Relaxed point defects in MgP2 (Pna21)

Each is one defect in a periodic cell, named by the atoms that it adds and removes. Nearby atoms may have rearranged, and its site needn't be the most stable one. Unless it was free, the lattice is the bulk crystal's, which may come from another functional.

P in place of one Mg atom (Mg15P33, charge -1), loosely relaxed in r2SCAN:
48
Lattice="0 10.7508 0 -9.8451 5.3754 0 0 5.3754 10.4807" pbc="T T T"
P -1.398 3.168 0.525
P -1.174 8.306 0.504
P -6.094 10.46 0.563
P -6.012 4.962 0.749
P -8.178 6.933 0.939
Mg -8.369 11.373 1.278
Mg -3.425 7.436 1.367
Mg -3.442 12.772 1.451
P -9.651 14.654 1.94
P -0.143 4.142 2.007
P -4.852 9.46 2.11
P -4.678 4.057 2.225
P -8.707 7.933 2.763
P -8.616 13.147 3.114
P -3.687 10.913 3.2
P -3.709 5.678 3.274
Mg -1.327 10.126 3.81
Mg -6.417 8.531 3.898
Mg -1.485 4.872 4.039
Mg -6.34 13.924 3.957
P -9.835 17.597 4.509
P -0.028 6.852 4.697
P -4.974 11.869 4.729
P -5.08 6.527 4.793
P -1.243 8.334 5.697
P -6.17 10.38 5.749
P -1.165 13.645 5.669
P -6.144 15.716 5.85
Mg -8.406 16.669 6.494
Mg -3.519 7.488 6.587
Mg -8.409 11.289 6.562
Mg -3.492 12.876 6.572
P -9.799 9.243 7.265
P -0.014 9.29 7.269
P -4.932 9.469 7.364
P -4.909 14.817 7.488
P -3.775 11.012 8.332
P -8.713 13.171 8.327
P -8.602 18.522 8.323
P -3.701 16.371 8.411
Mg -1.507 10.278 9.1
Mg -1.389 15.575 9.245
Mg -6.368 8.622 9.339
Mg -6.497 13.775 9.522
P -0.03 12.208 9.864
P -4.917 17.327 10.011
P -0.083 7.043 10.089
P -4.925 11.809 10.057

P in place of one Mg atom (Mg15P33, charge -3), loosely relaxed in r2SCAN:
48
Lattice="0 10.7508 0 -9.8451 5.3754 0 0 5.3754 10.4807" pbc="T T T"
P -8.054 6.854 0.431
P -1.301 3.146 0.495
P -1.177 8.331 0.572
P -6.069 10.473 0.589
P -6.044 5.076 0.786
Mg -8.389 11.269 1.295
Mg -3.4 7.419 1.463
Mg -3.373 12.807 1.45
P -9.722 9.231 2.013
P -9.606 14.661 1.976
P -4.671 4.061 2.217
P -4.841 9.479 2.164
P -8.579 7.425 2.542
P -8.601 13.097 3.099
P -3.66 10.95 3.218
P -3.607 5.588 3.322
Mg -6.536 8.396 3.811
Mg -1.208 10.348 3.857
Mg -1.325 4.616 4.039
Mg -6.333 13.923 3.956
P -0.065 6.796 4.641
P -0.107 12.477 4.718
P -5.038 6.502 4.78
P -4.949 11.89 4.772
P -1.334 8.316 5.501
P -6.184 10.368 5.709
P -6.219 15.762 5.828
P -1.311 13.784 6.056
Mg -8.528 16.761 6.469
Mg -3.533 7.5 6.568
Mg -8.415 11.33 6.55
Mg -3.588 12.925 6.72
P -0.137 9.349 7.081
P -4.992 9.456 7.389
P -9.766 9.342 7.464
P -5.04 14.876 7.519
P -8.762 13.33 8.17
P -3.774 10.959 8.365
P -3.746 16.386 8.408
P -8.599 18.528 8.423
Mg -1.472 10.251 9.067
Mg -1.425 15.613 9.306
Mg -6.403 8.676 9.426
Mg -6.536 13.799 9.484
P -0.081 7.067 9.866
P -0.067 12.205 9.927
P -4.856 11.862 10.075
P -4.907 17.356 10.051

P in place of one Mg atom (Mg15P33, charge +2, atomic moments summing to 0.5 μB), loosely relaxed in r2SCAN:
48
Lattice="0 10.7508 0 -9.8451 5.3754 0 0 5.3754 10.4807" pbc="T T T"
P -5.908 5.015 0.427
P -1.193 8.463 0.456
P -6.13 10.482 0.505
P -1.26 2.996 0.594
Mg -8.339 11.391 1.313
P -8.685 5.915 1.354
Mg -3.429 7.587 1.368
Mg -3.521 12.853 1.415
P -9.709 9.239 2.025
P -4.824 4.211 2.128
P -4.924 9.526 2.089
P -0.115 9.464 2.095
P -8.743 7.551 2.996
P -8.609 13.356 3.039
P -3.643 5.713 3.136
P -3.795 11.015 3.181
Mg -1.376 4.873 3.918
Mg -6.386 8.494 3.903
Mg -6.355 14.066 3.983
Mg -1.619 10.165 4.133
P -9.838 12.347 4.589
P -4.901 6.604 4.721
P -5.079 11.957 4.701
P -0.094 12.108 4.721
P -6.2 10.415 5.719
P -1.21 13.704 5.655
P -6.077 15.877 5.778
P -1.105 8.32 5.877
Mg -8.416 11.302 6.536
Mg -3.512 12.916 6.51
Mg -3.442 7.536 6.589
Mg -8.358 16.619 6.616
P -9.823 9.261 7.234
P -4.89 9.528 7.275
P -4.85 14.931 7.354
P -9.667 14.518 7.484
P -3.681 11.022 8.272
P -8.672 18.533 8.335
P -3.723 16.461 8.387
P -8.557 12.978 8.544
Mg -6.372 8.557 9.109
Mg -1.495 15.554 9.08
Mg -1.441 10.222 9.193
Mg -6.293 13.95 9.251
P -4.807 11.966 9.943
P -0.052 12.287 9.959
P -4.956 17.366 9.977
P -0.104 6.775 10.16

P in place of one Mg atom (Mg15P33, charge -2, atomic moments summing to 0.5 μB), loosely relaxed in r2SCAN:
48
Lattice="0 10.7508 0 -9.8451 5.3754 0 0 5.3754 10.4807" pbc="T T T"
P -1.335 3.131 0.522
P -8.04 6.891 0.538
P -1.176 8.324 0.554
P -6.091 10.476 0.575
P -6.085 5.108 0.752
Mg -8.39 11.299 1.302
Mg -3.409 7.448 1.429
Mg -3.435 12.833 1.451
P -9.783 9.287 2.022
P -9.63 14.658 1.973
P -4.833 9.501 2.136
P -4.739 4.096 2.209
P -8.576 7.568 2.644
P -8.621 13.112 3.119
P -3.673 10.968 3.214
P -3.655 5.63 3.283
Mg -6.453 8.452 3.842
Mg -1.276 10.237 3.851
Mg -1.399 4.721 3.999
Mg -6.356 13.932 3.974
P -0.006 12.301 4.648
P -0.071 6.814 4.667
P -5.02 6.525 4.791
P -4.979 11.887 4.761
P -1.292 8.327 5.612
P -6.193 10.366 5.719
P -1.243 13.678 5.841
P -6.153 15.759 5.848
Mg -8.434 11.284 6.548
Mg -8.445 16.703 6.509
Mg -3.523 7.513 6.6
Mg -3.541 12.898 6.649
P -0.071 9.32 7.18
P -9.819 9.278 7.363
P -4.986 9.474 7.387
P -4.956 14.863 7.51
P -8.73 13.228 8.232
P -3.778 10.983 8.36
P -3.729 16.406 8.432
P -8.622 18.526 8.382
Mg -1.487 10.25 9.103
Mg -1.418 15.585 9.281
Mg -6.43 8.683 9.39
Mg -6.501 13.813 9.461
P -0.079 7.026 9.95
P -0.059 12.205 9.914
P -4.939 17.368 10.04
P -4.874 11.881 10.062
